Relaxed point defects in Ba2SrTeO6 (R-3)

Each is one defect in a periodic cell, named by the atoms that it adds and removes. Nearby atoms may have rearranged, and its site needn't be the most stable one. Unless it was free, the lattice is the bulk crystal's, which may come from another functional.

O in place of one Te atom (Ba12O37Sr6Te5, charge -3, atomic moments summing to 0.9 μB), loosely relaxed in r2SCAN:
60
Lattice="0 3.5295 9.8298 0 10.5884 0 -9.1698 5.2942 0" pbc="T T T"
Sr -3.276 5.242 0.098
Sr -9.152 5.34 0.157
Ba -0.091 7.061 0.865
O -5.362 4.55 1.021
Ba -6.194 7.099 1.14
O -1.972 9.794 1.201
Ba -3.059 12.323 1.154
O -8.965 7.383 1.307
O -7.991 9.88 1.301
O -6.103 12.531 1.335
O -1.559 4.134 1.422
O -2.829 7.209 1.477
O -4.656 9.292 1.47
O -7.903 14.623 1.767
Te -6.186 14.143 2.433
Te -0.016 3.597 2.459
Te -3.039 8.857 2.469
O -4.444 13.694 3.143
O -3.338 10.508 3.425
O -6.157 5.143 3.533
O -0.221 5.165 3.541
O -7.654 8.302 3.491
O -1.182 2.593 3.602
O -1.503 8.426 3.578
O -4.112 7.907 3.715
Ba -6.132 10.578 3.729
Ba -2.983 5.384 3.773
O -7.03 13.134 3.858
Ba -9.159 16.019 4.101
Sr -5.979 7.156 4.839
Sr -3.173 12.456 4.813
Sr -9.117 12.34 4.884
O -1.668 11.308 6.067
Ba -6.057 14.263 6.14
O -7.604 16.847 6.105
O -5.015 11.667 6.2
O -2.78 14.396 6.192
O -4.474 5.894 6.252
O -1.803 6.378 6.325
Ba -2.889 9.019 6.264
O -5.782 9.054 6.288
O -7.662 11.01 6.251
Ba -9.157 8.445 6.35
O -8.843 14.163 6.421
Te -3.036 5.304 7.38
Te -6.148 10.608 7.367
O -8.753 15.251 7.381
O -7.713 14.913 8.315
Ba -6.405 6.941 8.444
Ba -2.588 12.093 8.403
O -4.293 14.85 8.423
O -1.576 4.683 8.474
O -7.289 9.552 8.524
O -4.624 10.181 8.469
O -6.517 12.143 8.467
O -3.313 6.776 8.579
Ba -0.148 7.133 8.639
O -1.535 9.447 8.637
O -9.12 17.6 8.682
Sr -6.038 14.035 9.827

Ba in place of one O atom (Ba13O35Sr6Te6, charge +2), loosely relaxed in r2SCAN:
60
Lattice="0 3.5295 9.8298 0 10.5884 0 -9.1698 5.2942 0" pbc="T T T"
Sr -3.019 5.316 0.009
Sr -6.209 10.495 0.008
Sr -0.036 10.601 0.088
Ba -3.573 12.492 0.594
O -4.875 4.297 1.128
O -8.137 9.697 1.091
Ba -9.085 12.394 1.169
Ba -6.137 7.029 1.28
O -2.693 7.371 1.299
O -1.691 3.758 1.392
O -4.552 9.388 1.399
O -1.981 10.051 1.412
O -6.098 12.442 1.421
O -7.546 14.691 1.492
O -8.802 7.001 1.7
Te -5.977 14.064 2.449
Te -3.06 8.842 2.507
Te -9.032 8.963 2.567
Ba -1.781 12.061 3.002
O -0.023 5.489 3.266
O -4.386 13.364 3.359
O -5.938 5.088 3.509
O -1.479 8.428 3.532
O -7.328 8.541 3.464
Ba -3.011 5.299 3.625
O -4.136 7.691 3.559
O -3.46 10.28 3.781
Ba -6.1 10.741 3.794
O -7.126 13.299 3.809
Ba -8.594 15.544 3.86
Sr -6.022 7.175 4.891
Sr -9.126 12.365 4.941
Sr -3.39 12.322 5.367
O -1.317 11.298 5.995
O -2.679 3.797 6.071
O -4.487 5.84 6.116
Ba -2.989 8.787 6.122
O -1.799 6.313 6.185
O -7.81 16.815 6.246
Ba -9.119 8.829 6.285
O -5.817 9.098 6.324
O -8.957 14.332 6.305
Ba -6.18 14.255 6.298
O -7.69 11.102 6.379
O -5.109 11.762 6.54
Te -3.043 5.296 7.214
Te -0.017 10.656 7.32
Te -6.223 10.568 7.512
O -3.347 6.879 8.316
O -1.385 9.786 8.347
O -4.346 14.83 8.264
O -1.656 4.709 8.427
O -0.246 12.244 8.378
Ba -6.187 7.116 8.535
O -7.424 9.447 8.499
O -7.791 15.339 8.509
Ba -0.117 7.067 8.627
O -4.727 10.054 8.612
O -6.609 12.019 8.695
Ba -3.058 12.322 8.809

Ba in place of one O atom (Ba13O35Sr6Te6, charge +3, atomic moments summing to 0.7 μB), loosely relaxed in r2SCAN:
60
Lattice="0 3.5295 9.8298 0 10.5884 0 -9.1698 5.2942 0" pbc="T T T"
Sr -2.993 5.307 0.01
Sr -0.024 10.613 0.079
Ba -3.523 12.414 0.643
O -8.169 9.842 1.007
O -4.818 4.304 1.182
Ba -9.071 12.449 1.15
Ba -6.062 6.973 1.253
O -2.692 7.398 1.281
O -4.505 9.443 1.373
O -6.08 12.453 1.381
O -1.666 3.753 1.537
O -1.911 10.081 1.5
O -7.514 14.73 1.49
O -8.844 7.136 1.631
Te -9.018 8.987 2.402
Te -3.054 8.854 2.511
Te -5.963 14.049 2.453
Ba -1.787 12.068 3.109
O -0.169 5.359 3.307
O -4.394 13.321 3.383
O -4.212 7.73 3.506
O -7.471 8.533 3.474
O -5.948 5.051 3.559
O -1.518 8.364 3.559
Ba -3.055 5.334 3.66
O -3.444 10.288 3.795
Ba -6.072 10.719 3.794
O -7.156 13.247 3.762
Ba -8.605 15.471 3.856
Sr -6.047 7.181 4.888
Sr -9.131 12.326 4.924
Sr -3.425 12.334 5.43
O -2.692 3.83 6.04
O -1.322 11.31 5.987
Ba -3.003 8.782 6.132
O -4.482 5.909 6.157
O -1.789 6.336 6.212
O -7.822 16.82 6.226
Ba -9.115 8.821 6.304
O -5.834 9.13 6.28
O -8.957 14.326 6.278
Ba -6.176 14.299 6.258
O -7.718 11.113 6.423
O -5.158 11.791 6.574
Te -3.028 5.307 7.226
Te -0.014 10.654 7.307
Te -6.231 10.553 7.523
O -1.379 9.772 8.331
O -4.331 14.83 8.253
O -1.637 4.682 8.415
O -3.299 6.856 8.379
O -0.249 12.23 8.391
Ba -6.15 7.094 8.534
Ba -0.083 7.084 8.496
O -7.408 9.399 8.489
O -7.779 15.332 8.479
O -4.708 10.014 8.589
O -6.608 11.953 8.767
Ba -3.046 12.306 8.812
Sr -6.173 14.026 9.779

Ba in place of one O atom (Ba13O35Sr6Te6, charge +1, atomic moments summing to 0.9 μB), loosely relaxed in r2SCAN:
60
Lattice="0 3.5295 9.8298 0 10.5884 0 -9.1698 5.2942 0" pbc="T T T"
Sr -3.055 5.304 0.031
Sr -6.195 10.481 0.039
Sr -0.054 10.633 0.115
Ba -3.545 12.501 0.639
O -4.926 4.29 1.101
O -8.141 9.662 1.08
Ba -9.097 12.4 1.137
Ba -6.164 7.011 1.272
O -2.668 7.347 1.315
O -2.05 10.036 1.347
O -1.699 3.756 1.406
O -4.581 9.289 1.37
O -6.108 12.427 1.45
O -7.585 14.678 1.527
O -8.805 7 1.739
Te -3.074 8.829 2.489
Te -5.998 14.071 2.454
Te -9.046 8.947 2.564
Ba -1.787 11.965 3.031
O -0.022 5.49 3.237
O -4.372 13.404 3.312
O -5.915 5.111 3.486
O -7.339 8.523 3.473
O -1.475 8.509 3.525
Ba -2.994 5.284 3.631
O -4.089 7.656 3.568
O -3.553 10.265 3.721
Ba -6.147 10.739 3.822
O -7.096 13.308 3.855
Ba -8.545 15.561 3.954
Sr -5.976 7.186 4.886
Sr -9.144 12.349 4.925
Sr -3.446 12.446 5.314
O -1.322 11.477 5.589
O -2.63 3.843 6.085
O -4.5 5.807 6.132
Ba -2.96 8.884 6.104
O -1.837 6.387 6.189
Ba -9.111 8.734 6.302
O -8.884 14.23 6.324
O -7.668 16.817 6.271
O -5.816 9.063 6.365
O -7.688 11.058 6.352
Ba -6.201 14.24 6.368
O -5.087 11.692 6.501
Te -3.038 5.326 7.226
Te -9.168 15.934 7.345
Te -6.226 10.561 7.509
O -3.384 6.888 8.33
O -4.31 14.814 8.283
O -1.634 4.77 8.431
O -1.409 9.69 8.421
Ba -6.204 7.108 8.522
O -7.421 9.48 8.54
O -0.252 12.291 8.488
Ba -0.118 7.109 8.583
O -4.737 10.078 8.631
O -6.594 12.068 8.626
O -7.764 15.328 8.558
Ba -3.045 12.299 8.808

Sr in place of one O atom (Ba12O35Sr7Te6, charge +2), loosely relaxed in r2SCAN:
60
Lattice="0 3.5295 9.8298 0 10.5884 0 -9.1698 5.2942 0" pbc="T T T"
Sr -3.018 5.289 0.035
Sr -6.247 10.488 0.041
Sr -0.022 10.62 0.074
Ba -3.641 12.449 0.616
O -4.914 4.29 1.108
O -8.155 9.6 1.136
Ba -9.104 12.408 1.176
Ba -6.143 7.053 1.275
O -2.751 7.371 1.312
O -1.719 3.616 1.416
O -4.551 9.441 1.417
O -1.948 10.043 1.387
O -6.153 12.44 1.448
O -7.581 14.701 1.487
O -8.817 6.932 1.83
Te -3.043 8.875 2.496
Te -6.02 14.086 2.451
Te -9.082 8.914 2.629
Sr -1.804 12.036 2.763
O -0.159 5.457 3.243
O -4.42 13.389 3.344
O -5.973 5.128 3.475
O -1.476 8.385 3.507
O -4.162 7.818 3.607
O -7.396 8.587 3.571
Ba -3.05 5.346 3.656
O -3.319 10.386 3.716
Ba -6.032 10.726 3.797
O -7.152 13.318 3.816
Ba -8.677 15.557 3.879
Sr -6.038 7.15 4.897
Sr -9.121 12.348 4.925
Sr -3.269 12.355 5.23
O -2.654 3.808 6.09
O -4.478 5.822 6.099
Ba -2.993 8.825 6.128
O -1.327 11.268 6.071
O -1.79 6.341 6.218
Ba -9.092 8.83 6.285
O -7.589 11.116 6.294
Ba -6.171 14.19 6.295
O -8.965 14.301 6.34
O -7.815 16.792 6.26
O -5.803 9.045 6.367
O -4.946 11.658 6.462
Te -3.042 5.304 7.223
Te -0.004 10.634 7.353
Te -6.163 10.58 7.477
O -3.38 6.877 8.33
O -4.356 14.83 8.259
O -1.66 4.728 8.447
O -1.351 9.761 8.415
O -0.212 12.238 8.401
Ba -6.215 7.148 8.523
O -7.426 9.555 8.502
O -7.77 15.327 8.529
Ba -0.094 7.056 8.598
O -4.722 10.06 8.644
O -6.52 12.107 8.573
Ba -3.058 12.316 8.764

Sr in place of one O atom (Ba12O35Sr7Te6, charge +3, atomic moments summing to 0.7 μB), loosely relaxed in r2SCAN:
60
Lattice="0 3.5295 9.8298 0 10.5884 0 -9.1698 5.2942 0" pbc="T T T"
Sr -2.991 5.289 0.028
Sr -6.213 10.507 0.003
Sr -0.024 0.05 0.078
Ba -3.599 12.418 0.644
O -4.868 4.293 1.136
O -8.17 9.661 1.053
Ba -9.089 12.442 1.147
Ba -6.068 7.007 1.233
O -2.752 7.388 1.289
O -4.536 9.463 1.404
O -1.927 10.077 1.444
O -6.14 12.45 1.42
O -7.554 14.732 1.481
O -1.698 3.604 1.592
O -8.848 7.02 1.854
Te -6.003 14.075 2.447
Te -9.067 8.926 2.496
Te -3.052 8.872 2.498
Sr -1.826 11.986 2.893
O -0.253 5.357 3.252
O -4.418 13.351 3.353
O -5.967 5.102 3.499
O -1.498 8.356 3.51
O -4.21 7.814 3.566
O -7.532 8.599 3.612
Ba -3.09 5.357 3.682
O -3.346 10.359 3.749
Ba -6.018 10.719 3.805
O -7.157 13.283 3.786
Ba -8.659 15.517 3.884
Sr -6.057 7.148 4.89
Sr -9.132 12.322 4.893
Sr -3.296 12.375 5.287
O -1.316 11.289 6.04
O -2.657 3.837 6.082
O -4.481 5.867 6.133
Ba -3.012 8.824 6.133
O -1.788 6.363 6.227
Ba -9.091 8.829 6.294
O -7.616 11.131 6.324
Ba -6.165 14.206 6.281
O -8.967 14.302 6.309
O -7.814 16.793 6.25
O -5.847 9.04 6.354
O -4.974 11.634 6.448
Te -3.032 5.322 7.237
Te -0.004 10.64 7.335
Te -6.169 10.567 7.48
O -4.338 14.836 8.265
O -1.639 4.734 8.445
O -3.346 6.874 8.374
O -1.355 9.767 8.388
O -0.211 12.236 8.408
Ba -6.191 7.138 8.521
Ba -0.042 7.077 8.464
O -7.42 9.554 8.524
O -7.775 15.316 8.507
O -4.709 10.027 8.627
O -6.483 12.093 8.587
Ba -3.057 12.314 8.764

Sr in place of one O atom (Ba12O35Sr7Te6, charge +1, atomic moments summing to 0.5 μB), relaxed in r2SCAN:
60
Lattice="0 3.5295 9.8298 0 10.5884 0 -9.1698 5.2942 0" pbc="T T T"
Sr -3.05 5.28 0.02
Sr -6.198 10.498 0.024
Sr -0.004 0.032 0.066
Ba -3.719 12.504 0.591
O -4.996 4.314 1.091
O -8.096 9.671 1.121
O -1.842 3.604 1.238
Ba -9.131 12.394 1.208
Ba -6.099 7.041 1.252
O -1.925 9.953 1.328
O -2.835 7.323 1.352
O -4.554 9.451 1.453
O -6.188 12.434 1.489
O -7.648 14.657 1.506
O -8.677 6.885 1.799
Te -3.031 8.872 2.498
Sr -1.715 12.132 2.55
Te -6.075 14.102 2.465
Te -8.994 8.943 2.631
O -0.14 5.449 3.305
O -4.461 13.451 3.36
O -6.036 5.166 3.453
O -1.474 8.331 3.498
O -7.363 8.648 3.595
Ba -3.045 5.334 3.651
O -4.16 7.876 3.673
O -3.2 10.428 3.664
Ba -5.968 10.775 3.787
O -7.178 13.34 3.852
Ba -8.793 15.591 3.893
Sr -6.077 7.13 4.896
Sr -9.127 12.355 4.964
Sr -3.148 12.352 5.157
O -2.655 3.808 6.093
O -4.506 5.784 6.071
Ba -3.035 8.827 6.142
O -1.825 6.353 6.21
O -7.921 16.802 6.235
Ba -9.118 8.806 6.27
O -7.588 11.081 6.273
O -4.922 11.584 6.333
Ba -6.153 14.151 6.286
O -5.84 8.985 6.41
O -1.501 11.154 6.384
O -8.98 14.285 6.391
Te -3.062 5.301 7.212
Te -6.142 10.59 7.44
Te -9.166 15.891 7.435
O -4.344 14.802 8.241
O -3.451 6.885 8.28
O -1.667 4.747 8.44
Ba -6.257 7.157 8.522
O -6.45 12.172 8.473
O -0.151 12.219 8.472
O -7.661 15.357 8.502
O -7.385 9.628 8.554
O -1.193 9.674 8.628
O -4.676 10.1 8.588
Ba -0.106 7.046 8.66
Ba -3.018 12.318 8.735

Sr in place of one Te atom (Ba12O36Sr7Te5, charge -4), loosely relaxed in r2SCAN:
60
Lattice="0 3.5295 9.8298 0 10.5884 0 -9.1698 5.2942 0" pbc="T T T"
Sr -3.116 5.27 0.064
Sr -9.141 5.364 0.083
Sr -6.054 10.554 0.082
Ba -9.147 12.401 0.925
Ba -6.14 7.04 1.197
O -8.949 7.381 1.242
O -4.437 9.234 1.205
Ba -2.988 12.321 1.173
O -7.472 14.622 1.195
O -8.085 9.932 1.297
O -2.649 7.252 1.398
O -4.872 4.585 1.467
O -1.769 9.884 1.498
O -5.64 12.536 1.463
O -1.643 4.049 1.586
Te -9.168 8.822 2.457
Te -3.044 8.821 2.452
Te -6.123 14.119 2.462
O -7.524 8.302 3.329
O -4.296 7.766 3.446
O -7.397 13.057 3.419
O -6.516 5.099 3.517
O -3.53 10.404 3.451
O -1.082 2.418 3.618
O -0.218 4.969 3.673
Ba -3.028 5.311 3.717
O -1.697 8.319 3.722
Ba -6.181 10.618 3.742
O -4.728 13.704 3.707
Ba -0.019 10.539 3.987
Sr -0.027 6.988 4.83
Sr -3.114 12.384 4.832
Sr -6.05 7.081 4.851
O -7.918 17.259 5.967
O -1.903 10.981 6.065
O -8.614 14.003 6.109
Ba -3.037 8.824 6.215
O -5.78 9.064 6.227
O -7.601 11.05 6.221
O -4.971 11.652 6.228
Ba -6.153 14.152 6.249
Ba -0.023 3.468 6.253
O -4.528 5.827 6.272
O -1.86 6.297 6.27
O -2.777 14.329 6.266
Te -6.116 10.595 7.35
Te -3.052 5.285 7.395
Sr -9.168 15.882 7.371
O -1.566 4.829 8.523
O -3.388 6.815 8.518
Ba -6.13 7.057 8.531
O -7.308 9.583 8.475
O -4.64 10.053 8.473
O -6.39 12.139 8.477
Ba -3.013 12.316 8.494
Ba -9.144 12.412 8.49
O -4.196 14.816 8.516
O -0.552 12.461 8.64
O -7.265 15.488 8.681
O -1.25 9.209 8.773

Sr in place of one Te atom (Ba12O36Sr7Te5, charge -3, atomic moments summing to 0.9 μB), relaxed in r2SCAN:
60
Lattice="0 3.5295 9.8298 0 10.5884 0 -9.1698 5.2942 0" pbc="T T T"
Sr -3.112 5.267 0.063
Sr -9.143 5.365 0.078
Sr -6.054 10.555 0.083
Ba -9.142 12.392 0.982
Ba -6.135 7.043 1.208
O -4.434 9.245 1.208
Ba -2.997 12.319 1.174
O -7.483 14.626 1.201
O -8.93 7.367 1.255
O -8.068 9.924 1.306
O -2.654 7.248 1.395
O -1.619 4.045 1.546
O -4.87 4.579 1.46
O -1.764 9.869 1.481
O -5.664 12.541 1.454
Te -9.169 8.823 2.457
Te -3.039 8.817 2.45
Te -6.128 14.123 2.464
O -7.549 8.306 3.369
O -7.403 13.071 3.435
O -6.511 5.103 3.521
O -4.298 7.772 3.453
O -3.505 10.398 3.459
O -1.099 2.427 3.608
O -0.238 4.983 3.661
Ba -3.033 5.308 3.707
O -1.686 8.314 3.715
Ba -6.171 10.62 3.741
O -4.732 13.694 3.705
Ba -0.024 10.547 3.932
Sr -0.025 6.987 4.836
Sr -3.114 12.383 4.832
Sr -6.055 7.084 4.852
O -7.922 17.228 5.981
O -1.876 10.989 6.072
O -8.644 14.022 6.134
Ba -0.024 3.498 6.224
Ba -3.053 8.81 6.194
O -5.799 9.061 6.232
O -7.597 11.075 6.226
O -4.953 11.641 6.239
Ba -6.121 14.149 6.241
O -4.524 5.838 6.267
O -1.849 6.29 6.271
O -2.786 14.326 6.264
Te -3.051 5.285 7.39
Te -6.117 10.595 7.355
Sr -9.168 15.881 7.372
O -1.571 4.804 8.518
O -3.368 6.819 8.513
O -7.319 9.59 8.473
O -4.644 10.042 8.478
O -6.382 12.143 8.48
Ba -3.046 12.319 8.502
Ba -9.143 12.382 8.52
O -4.215 14.827 8.505
Ba -6.114 7.07 8.552
O -0.523 12.444 8.613
O -7.291 15.48 8.673
O -1.247 9.24 8.761

Te in place of one O atom (Ba12O35Sr6Te7, charge +2), loosely relaxed in r2SCAN:
60
Lattice="0 3.5295 9.8298 0 10.5884 0 -9.1698 5.2942 0" pbc="T T T"
Sr -0.055 0.052 0.041
Sr -3.055 5.317 0.008
Sr -6.22 10.5 0.029
Ba -3.681 12.516 0.753
O -1.826 9.26 1.03
Ba -9.165 12.524 1.13
O -4.903 4.353 1.207
Ba -6.037 6.931 1.166
O -8.683 7.674 1.188
O -1.249 4.407 1.332
O -6.224 12.573 1.311
O -4.498 9.501 1.354
O -7.609 14.875 1.508
O -3.263 7.059 1.637
O -7.784 10.289 1.865
Te -3.043 8.788 2.405
Te -9.032 9.075 2.467
Te -1.314 11.846 2.479
Te -6.115 14.108 2.453
O -2.91 10.654 3.252
O -4.608 13.378 3.421
O -1.592 8.203 3.532
O -6.043 5.105 3.56
Ba -3.199 5.322 3.71
O -7.829 8.231 3.677
O -7.29 13.213 3.706
O -4.292 8.373 3.798
Ba -5.913 10.682 3.75
O -0.604 4.722 3.921
Ba -8.668 15.418 4.151
Sr -0.013 6.902 4.865
Sr -6.074 7.135 4.895
Sr -3.062 12.379 4.999
O -4.462 5.881 6.112
Ba -3.011 8.814 6.193
O -7.54 11.108 6.195
O -1.328 11.23 6.199
Ba -6.077 14.086 6.247
O -1.774 6.266 6.293
Ba -9.109 8.774 6.269
O -4.833 11.498 6.265
O -2.809 14.307 6.256
O -7.76 16.672 6.342
O -5.881 8.963 6.386
O -9.039 14.187 6.437
Te -3.085 5.306 7.301
Te -6.128 10.577 7.39
Te -9.166 15.873 7.431
O -4.456 14.934 8.324
O -3.361 6.913 8.365
O -6.399 12.187 8.409
O -0.088 12.223 8.438
O -1.725 4.717 8.53
Ba -6.224 7.091 8.541
Ba -0.086 7.054 8.499
O -7.411 9.659 8.507
O -1.368 9.81 8.516
O -4.698 10.066 8.567
Ba -3.072 12.369 8.557
O -7.819 15.217 8.61

Te in place of one O atom (Ba12O35Sr6Te7, charge +3, atomic moments summing to 0.7 μB), loosely relaxed in r2SCAN:
60
Lattice="0 3.5295 9.8298 0 10.5884 0 -9.1698 5.2942 0" pbc="T T T"
Sr -3.049 5.328 0.006
Sr -6.208 10.506 0.025
Ba -3.68 12.543 0.768
O -1.811 9.244 1.037
Ba -6.067 6.911 1.132
Ba -9.136 12.534 1.108
O -4.905 4.366 1.206
O -8.769 7.635 1.213
O -6.218 12.588 1.296
O -1.32 4.328 1.389
O -4.458 9.59 1.388
O -7.616 14.89 1.517
O -3.318 7.064 1.633
O -7.789 10.258 1.85
Te -3.043 8.77 2.399
Te -6.112 14.12 2.45
Te -9.044 9.077 2.476
Te -1.298 11.817 2.46
O -2.794 10.685 3.25
O -4.601 13.359 3.401
O -1.6 8.187 3.526
O -6.044 5.099 3.574
Ba -3.205 5.328 3.726
O -7.912 8.139 3.672
O -7.295 13.223 3.697
O -4.286 8.43 3.807
Ba -5.918 10.705 3.768
O -0.602 4.712 3.932
Ba -8.686 15.404 4.137
Sr -0.017 6.897 4.869
Sr -6.071 7.139 4.884
Sr -3.063 12.401 5.017
O -4.454 5.908 6.129
Ba -3.022 8.811 6.221
O -7.538 11.13 6.203
O -1.314 11.222 6.165
O -1.759 6.262 6.319
Ba -9.099 8.78 6.279
O -4.827 11.503 6.261
Ba -6.078 14.101 6.261
O -2.818 14.313 6.286
O -7.755 16.66 6.317
O -5.901 8.974 6.363
O -9.02 14.185 6.407
Te -3.084 5.318 7.323
Te -6.122 10.581 7.384
Te -9.158 15.867 7.411
O -3.355 6.921 8.388
O -6.374 12.18 8.426
O -0.087 12.212 8.418
O -4.464 14.968 8.352
Ba -0.068 7.047 8.477
Ba -6.202 7.086 8.507
O -7.406 9.667 8.505
O -1.356 9.795 8.495
O -1.737 4.723 8.569
O -4.691 10.049 8.55
Ba -3.079 12.375 8.56
O -7.813 15.207 8.592
Sr -0.042 14.138 9.825

Te in place of one O atom (Ba12O35Sr6Te7, charge +1, atomic moments summing to 0.8 μB), loosely relaxed in r2SCAN:
60
Lattice="0 3.5295 9.8298 0 10.5884 0 -9.1698 5.2942 0" pbc="T T T"
Sr -3.033 5.217 0.015
Sr -0.043 0.132 0.081
Sr -6.35 10.439 0.071
Ba -3.681 12.147 0.854
O -8.308 8.075 0.983
Ba -0.08 7.291 1.093
O -1.05 4.676 1.241
Ba -5.949 6.92 1.235
O -1.858 9.522 1.152
O -6.187 12.666 1.174
O -4.821 4.376 1.33
O -3.116 7.163 1.422
O -4.556 9.486 1.387
O -7.575 14.935 1.483
O -7.74 10.636 2.034
Te -3.064 8.789 2.436
Te -8.903 9.261 2.437
Te -6.119 14.093 2.449
Te -1.144 1.729 2.588
O -4.673 13.295 3.446
O -1.605 8.09 3.506
O -3.068 10.42 3.488
O -6.111 5.037 3.627
O -7.617 8.461 3.623
O -7.348 13.193 3.631
Ba -3.187 5.34 3.689
O -4.313 8.03 3.688
O -0.6 4.771 3.927
Ba -5.882 10.606 3.854
Ba -8.88 15.331 4.04
Sr -6.145 7.075 4.904
Sr -9.164 12.16 4.862
Sr -3.099 12.328 4.985
Ba -3.054 8.776 6.143
O -4.501 5.853 6.152
Ba -9.142 8.756 6.24
O -7.526 11.096 6.206
O -1.365 11.214 6.174
Ba -6.108 14.071 6.218
O -2.806 14.303 6.21
O -1.817 6.274 6.326
O -4.813 11.481 6.336
O -7.835 16.671 6.297
O -5.844 8.955 6.355
O -9.049 14.188 6.385
Te -3.114 5.254 7.319
Te -6.128 10.54 7.412
Te -0.035 10.57 7.396
O -4.461 14.814 8.317
Ba -0.109 7.072 8.447
O -1.42 9.77 8.437
O -6.4 12.143 8.424
O -0.15 12.205 8.442
O -1.725 4.657 8.517
O -3.409 6.79 8.462
O -7.432 9.588 8.459
Ba -6.218 7.062 8.585
O -4.723 9.984 8.602
Ba -3.084 12.29 8.614
O -7.855 15.197 8.57

Te in place of one Ba atom (Ba11O36Sr6Te7, charge +4), loosely relaxed in r2SCAN:
60
Lattice="0 3.5295 9.8298 0 10.5884 0 -9.1698 5.2942 0" pbc="T T T"
Sr -6.132 10.605 0.089
Sr -0.01 10.591 0.088
Sr -3.043 5.278 0.228
Ba -6.295 6.991 1.03
Ba -2.91 12.218 1.045
O -9.013 7.476 1.076
O -1.961 9.625 1.09
Ba -9.151 12.583 1.11
O -7.378 14.653 1.081
O -4.598 9.031 1.244
O -8.299 10.085 1.191
O -5.512 12.697 1.25
O -1.755 3.827 1.919
O -4.974 4.865 1.872
O -2.478 7.157 1.877
Te -9.085 8.852 2.374
Te -3.118 8.894 2.393
Te -6.157 14.039 2.396
O -7.445 8.338 3.166
O -3.452 10.564 3.212
O -7.427 12.881 3.195
O -0.999 9.179 3.72
O -0.672 12.159 3.726
O -7.425 15.664 3.741
O -0.229 4.751 3.829
O -3.98 8.012 3.844
Ba -6.095 10.6 3.81
O -4.962 13.726 3.848
Ba -3.064 5.301 3.856
Te -9.159 15.87 4.492
Sr -6.108 7.063 4.749
Sr -0.009 7.048 4.768
Sr -3.039 12.372 4.753
O -1.394 10.932 6.004
O -8.795 14.48 6.04
O -8.162 16.891 6
O -6.055 8.99 6.237
O -7.486 11.351 6.212
O -2.894 14.311 6.233
O -4.522 5.969 6.274
O -1.775 6.265 6.255
Ba -3.182 8.777 6.311
Ba -9.15 8.945 6.274
O -4.726 11.404 6.255
Ba -6.011 14.045 6.277
Te -3.053 5.305 7.363
Te -6.105 10.582 7.351
Te -0.016 10.588 7.422
O -0.32 12.188 8.34
O -1.598 4.642 8.439
O -1.243 9.56 8.414
O -7.472 9.746 8.427
O -6.195 12.175 8.45
O -7.649 15.388 8.373
O -3.193 6.873 8.528
Ba -5.982 7.101 8.53
O -4.717 9.832 8.515
Ba -9.145 12.26 8.479
Ba -3.189 12.409 8.514
O -4.332 14.943 8.466

Te in place of one Ba atom (Ba11O36Sr6Te7, charge +2), loosely relaxed in r2SCAN:
60
Lattice="0 3.5295 9.8298 0 10.5884 0 -9.1698 5.2942 0" pbc="T T T"
Sr -3.023 5.195 0.138
Sr -6.203 10.661 0.064
Sr -9.14 15.885 0.073
Ba -3.001 12.133 1.11
O -7.474 14.584 1.125
Ba -6.069 7.123 1.15
O -8.92 7.397 1.174
O -1.816 9.663 1.244
O -8.334 10.044 1.205
O -2.943 7.24 1.315
Ba -0.115 7.254 1.253
O -4.519 9.474 1.315
O -5.615 12.644 1.379
O -4.963 4.764 1.682
O -1.743 3.785 1.886
Te -3.067 8.824 2.431
Te -9.089 8.793 2.454
Te -6.206 14.115 2.461
O -7.38 8.421 3.209
O -7.456 12.982 3.34
O -1.672 8.101 3.537
O -3.241 10.413 3.507
O -4.334 7.914 3.55
Ba -6.015 10.641 3.735
O -7.068 15.711 3.668
O -0.573 1.981 3.827
O -0.245 4.831 3.798
Ba -3.043 5.406 3.755
O -4.898 13.771 3.824
Te -9.048 16.025 4.33
Sr -6.085 7.116 4.828
Sr -3.016 12.424 4.781
Sr -9.163 12.341 4.861
O -8.141 16.864 5.873
O -1.396 11.009 6.015
Ba -3.126 8.795 6.094
O -8.83 14.43 6.093
Ba -9.158 8.973 6.248
O -5.978 9.034 6.237
Ba -6.017 14.061 6.238
O -2.844 14.347 6.209
O -4.493 5.968 6.261
O -1.763 6.275 6.328
O -7.48 11.326 6.276
O -4.738 11.485 6.272
Te -3.056 5.289 7.376
Te -6.067 10.595 7.376
Te -0.041 10.56 7.37
O -0.282 12.19 8.275
O -7.626 15.45 8.303
O -1.229 9.546 8.415
O -4.343 14.901 8.44
O -1.613 4.627 8.479
O -7.394 9.698 8.455
O -4.657 9.857 8.482
O -6.191 12.162 8.514
O -3.241 6.811 8.556
Ba -5.99 7.148 8.629
Ba -9.127 12.235 8.573
Ba -3.165 12.361 8.646
